Relaxed point defects in Ba2Y2O5 (C2/m)

Each is one defect in a periodic cell, named by the atoms that it adds and removes. Nearby atoms may have rearranged, and its site needn't be the most stable one. Unless it was free, the lattice is the bulk crystal's, which may come from another functional.

One interstitial Fe atom (Ba16FeO40Y16, charge +2, atomic moments summing to 3.9 μB), loosely relaxed in r2SCAN:
73
Lattice="3.9297 -8.5982 -5.8923 -3.9297 -8.5982 5.8923 -12.3456 0 0.0025" pbc="T T T"
O -8.416 -8.559 -5.854
Ba -3.896 -8.567 -5.749
O -4.684 -10.741 -4.285
O -4.71 -6.386 -4.306
O 1.478 -9.246 -4.096
O -8.03 -10.736 -3.698
O -7.951 -6.432 -3.657
O -1.818 -8.595 -3.597
Y -2.491 -10.745 -3.469
Y -8.518 -8.569 -3.496
Y -2.48 -6.41 -3.488
Fe -10.365 -10.749 -2.954
Y 0.293 -4.318 -2.499
Y 0.135 -12.929 -2.415
Y -5.892 -10.753 -2.44
Y -5.892 -6.412 -2.436
O -6.564 -12.902 -2.312
O -6.557 -8.595 -2.312
Y 0.127 -8.579 -2.332
O -0.402 -6.429 -2.284
O -0.351 -10.761 -2.212
O -6.586 -4.287 -2.241
O -9.861 -12.251 -1.814
O -9.869 -8.762 -1.677
O -3.699 -10.757 -1.624
O -3.681 -6.415 -1.632
O -9.864 -4.356 -1.618
Ba -4.488 -12.932 -0.16
Ba -4.469 -8.578 -0.166
Ba -10.563 -2.137 -0.196
Ba -10.639 -15.039 -0.124
O 0.033 -12.94 -0.056
Ba -10.613 -6.485 -0.144
Ba -4.463 -4.275 -0.111
Ba -1.566 -2.221 -0.132
O -6.157 -15.048 -0.009
O -6.183 -10.762 -0.037
O -0.044 -8.567 -0.037
O -6.157 -6.45 -0.009
O -12.268 -4.333 0.02
O -6.129 -2.138 0.021
Ba -1.675 -15.057 0.108
Ba -7.898 -12.841 0.064
Ba -10.746 -10.679 0.115
Ba -7.849 -8.625 0.094
Ba -1.7 -6.414 0.127
Ba -1.75 -10.762 0.178
Ba -7.844 -4.321 0.151
O -2.422 -12.96 1.58
O -8.624 -10.749 1.63
O -2.448 -8.545 1.6
O -8.632 -6.485 1.614
O -2.444 -4.138 1.659
O -5.728 -12.885 2.223
O -5.728 -8.613 2.225
O -11.912 -6.47 2.267
Y -12.439 -4.32 2.315
O -5.756 -4.304 2.295
Y -6.401 -10.751 2.372
O -12.022 -10.744 2.364
Y -6.421 -6.488 2.416
Y -12.565 -12.91 2.473
Y -12.605 -8.582 2.482
Y -3.678 -8.588 3.401
O -4.22 -10.755 3.51
Y -9.841 -10.747 3.503
Y -9.833 -6.489 3.469
O -4.362 -6.468 3.639
O -10.515 -8.612 3.652
O -7.619 -10.748 4.245
O -13.82 -8.537 4.295
O -7.602 -6.514 4.287
Ba -8.345 -8.656 5.811

One interstitial Fe atom (Ba16FeO40Y16, charge +4, atomic moments summing to 2 μB), loosely relaxed in r2SCAN:
73
Lattice="3.9297 -8.5982 -5.8923 -3.9297 -8.5982 5.8923 -12.3456 0 0.0025" pbc="T T T"
O -8.373 -8.564 -5.807
Ba -3.917 -8.545 -5.766
O -4.717 -10.746 -4.277
O -4.715 -6.389 -4.292
O 1.488 -9.195 -4.104
O -8.598 -10.749 -3.625
Y -2.588 -10.75 -3.558
O -7.987 -6.409 -3.624
O -1.797 -8.649 -3.537
Y -8.526 -8.527 -3.54
Y -2.498 -6.408 -3.486
Fe 1.973 -10.751 -2.956
Y 0.274 -4.305 -2.515
Y 0.13 -12.973 -2.364
O -6.6 -12.849 -2.37
O -6.599 -8.648 -2.368
Y 0.131 -8.528 -2.365
Y -5.896 -6.408 -2.424
O 0.199 -10.75 -2.278
Y -5.808 -10.75 -2.347
O -0.407 -6.409 -2.283
O -6.582 -4.292 -2.234
O -9.887 -12.311 -1.803
O -9.887 -9.188 -1.803
O -3.679 -10.755 -1.629
O -3.679 -6.397 -1.616
O -9.898 -4.353 -1.595
Ba -10.566 -2.154 -0.201
Ba -1.565 -2.151 -0.167
Ba -10.645 -15.055 -0.101
Ba -4.48 -12.957 -0.14
O -0.025 -12.937 -0.098
O -0.023 -8.564 -0.097
Ba -4.477 -8.545 -0.141
Ba -10.646 -6.448 -0.098
Ba -4.439 -4.247 -0.099
O -6.163 -15.049 -0.009
O -6.164 -10.75 -0.035
O -6.163 -6.452 -0.008
O -6.16 -2.151 0.022
Ba -1.681 -15.047 0.089
Ba -7.886 -12.843 0.085
Ba -7.887 -8.658 0.086
Ba -1.681 -6.454 0.087
Ba -7.846 -4.356 0.128
O -12.303 -4.338 0.086
Ba -10.758 -10.751 0.152
Ba -1.76 -10.748 0.188
O -2.427 -12.944 1.58
O -8.604 -10.746 1.627
O -2.427 -8.55 1.581
O -8.645 -6.506 1.602
O -2.444 -3.705 1.79
O -5.742 -12.891 2.221
O -5.743 -8.61 2.22
O -11.92 -6.493 2.271
O -12.059 -10.751 2.383
Y -6.411 -10.75 2.384
Y -6.428 -6.493 2.407
Y -12.456 -4.373 2.352
O -5.727 -4.253 2.355
Y -12.598 -12.902 2.5
Y -12.598 -8.598 2.5
Y -3.656 -8.599 3.377
Y -9.844 -10.75 3.494
O -4.195 -10.75 3.493
Y -9.827 -6.493 3.47
O -4.337 -6.493 3.611
O -10.512 -8.609 3.657
O -7.651 -10.755 4.252
O -13.828 -8.558 4.298
O -7.609 -6.513 4.276
Ba -8.368 -8.658 5.795

One interstitial Fe atom (Ba16FeO40Y16, charge +1, atomic moments summing to 3 μB), loosely relaxed in r2SCAN:
73
Lattice="3.9297 -8.5982 -5.8923 -3.9297 -8.5982 5.8923 -12.3456 0 0.0025" pbc="T T T"
O -8.424 -8.623 -5.871
Ba -3.903 -8.594 -5.768
O -4.661 -10.745 -4.26
O -4.708 -6.455 -4.255
O 1.369 -8.934 -4.179
Fe 0.991 -10.749 -3.777
O -7.875 -10.75 -3.638
O -1.828 -8.587 -3.565
O -8.014 -6.484 -3.632
Y -2.474 -10.75 -3.458
Y -2.5 -6.431 -3.456
Y -8.623 -8.662 -3.427
Y 0.283 -4.303 -2.507
Y -5.899 -10.749 -2.421
Y -5.935 -6.437 -2.416
Y 0.149 -13.022 -2.28
O -6.594 -12.9 -2.254
O -6.594 -8.598 -2.255
Y 0.148 -8.476 -2.279
O -6.602 -4.295 -2.29
O -0.32 -10.748 -2.214
O -0.449 -6.389 -2.225
O -9.896 -12.983 -1.611
O -3.652 -10.753 -1.604
O -9.897 -8.527 -1.608
O -3.689 -6.41 -1.599
O -9.868 -4.297 -1.634
Ba -4.467 -12.926 -0.166
Ba -10.65 -10.751 -0.17
Ba -4.467 -8.576 -0.166
Ba -1.51 -2.151 -0.232
Ba -10.631 -15.112 -0.089
Ba -10.631 -6.389 -0.089
Ba -4.474 -4.212 -0.144
Ba -10.561 -2.153 -0.14
O -6.18 -15.066 -0.01
O -0.051 -12.959 -0.023
O -6.162 -10.75 -0.031
O -0.051 -8.54 -0.023
O -6.179 -6.432 -0.01
O -12.353 -4.278 0.023
O -6.199 -2.152 -0.046
Ba -7.87 -12.926 0.121
Ba -7.869 -8.569 0.122
Ba -7.832 -4.306 0.124
Ba -1.708 -15.144 0.166
Ba -1.713 -10.748 0.192
Ba -1.707 -6.355 0.164
O -8.653 -10.745 1.542
O -2.445 -12.98 1.581
O -2.445 -8.511 1.582
O -8.638 -6.438 1.638
O -2.559 -3.963 1.712
O -5.733 -12.898 2.217
O -11.938 -10.75 2.194
O -5.734 -8.602 2.219
Y -6.407 -10.75 2.313
O -11.942 -6.418 2.26
O -5.757 -4.314 2.326
Y -12.563 -12.924 2.426
Y -12.562 -8.575 2.427
Y -6.429 -6.469 2.437
Y -12.551 -4.24 2.465
Y -9.869 -10.75 3.389
O -4.215 -10.749 3.42
Y -3.647 -8.598 3.387
Y -9.864 -6.464 3.477
O -10.531 -8.605 3.603
O -4.379 -6.51 3.669
O -7.637 -10.753 4.164
O -13.797 -8.611 4.258
O -7.618 -6.5 4.293
Ba -8.404 -8.691 5.749

One interstitial Fe atom (Ba16FeO40Y16, charge +3, atomic moments summing to 4.8 μB), loosely relaxed in r2SCAN:
73
Lattice="3.9297 -8.5982 -5.8923 -3.9297 -8.5982 5.8923 -12.3456 0 0.0025" pbc="T T T"
O -8.364 -8.554 -5.837
Ba -3.911 -8.557 -5.756
O -4.691 -10.744 -4.278
O -4.708 -6.389 -4.293
O 1.491 -9.11 -4.149
O -8.318 -10.748 -3.672
O -1.81 -8.618 -3.563
O -7.971 -6.412 -3.634
Y -2.53 -10.749 -3.514
Y -8.514 -8.541 -3.541
Y -2.491 -6.404 -3.485
Fe -10.362 -10.75 -2.951
Y 0.282 -4.308 -2.508
Y 0.13 -12.956 -2.368
Y -5.854 -10.749 -2.396
Y 0.129 -8.542 -2.366
Y -5.892 -6.405 -2.426
O -6.573 -12.879 -2.347
O -6.573 -8.617 -2.347
O -0.411 -6.412 -2.278
O -0.063 -10.749 -2.238
O -6.581 -4.286 -2.234
O -9.872 -12.384 -1.761
O -9.874 -9.108 -1.757
O -3.691 -10.753 -1.632
O -3.675 -6.398 -1.618
O -9.885 -4.359 -1.598
Ba -4.472 -12.94 -0.154
Ba -4.474 -8.561 -0.156
Ba -10.569 -2.151 -0.18
Ba -1.556 -2.15 -0.174
Ba -10.63 -15.029 -0.118
O -0.019 -12.944 -0.073
O -0.019 -8.556 -0.071
Ba -10.634 -6.471 -0.118
Ba -4.437 -4.25 -0.097
O -6.156 -15.048 -0.009
O -6.173 -10.75 -0.049
O -6.156 -6.45 -0.009
O -6.14 -2.149 0.03
Ba -1.684 -15.067 0.101
Ba -7.877 -12.849 0.08
Ba -7.875 -8.649 0.078
Ba -1.679 -6.429 0.099
O -12.293 -4.343 0.054
Ba -7.839 -4.34 0.139
Ba -10.757 -10.75 0.16
Ba -1.744 -10.748 0.162
O -2.425 -12.95 1.581
O -8.61 -10.744 1.63
O -2.428 -8.541 1.58
O -8.638 -6.503 1.6
O -2.438 -3.794 1.741
O -5.73 -12.884 2.218
O -5.732 -8.615 2.217
O -11.902 -6.487 2.261
Y -12.441 -4.357 2.347
O -5.739 -4.282 2.33
O -12.045 -10.749 2.381
Y -6.405 -10.75 2.371
Y -6.421 -6.495 2.408
Y -12.594 -12.905 2.492
Y -12.595 -8.592 2.491
Y -3.648 -8.593 3.383
Y -9.837 -10.749 3.504
O -4.199 -10.749 3.495
Y -9.822 -6.495 3.467
O -4.342 -6.488 3.616
O -10.512 -8.613 3.656
O -7.632 -10.753 4.245
O -13.817 -8.547 4.294
O -7.605 -6.511 4.275
Ba -8.366 -8.649 5.797
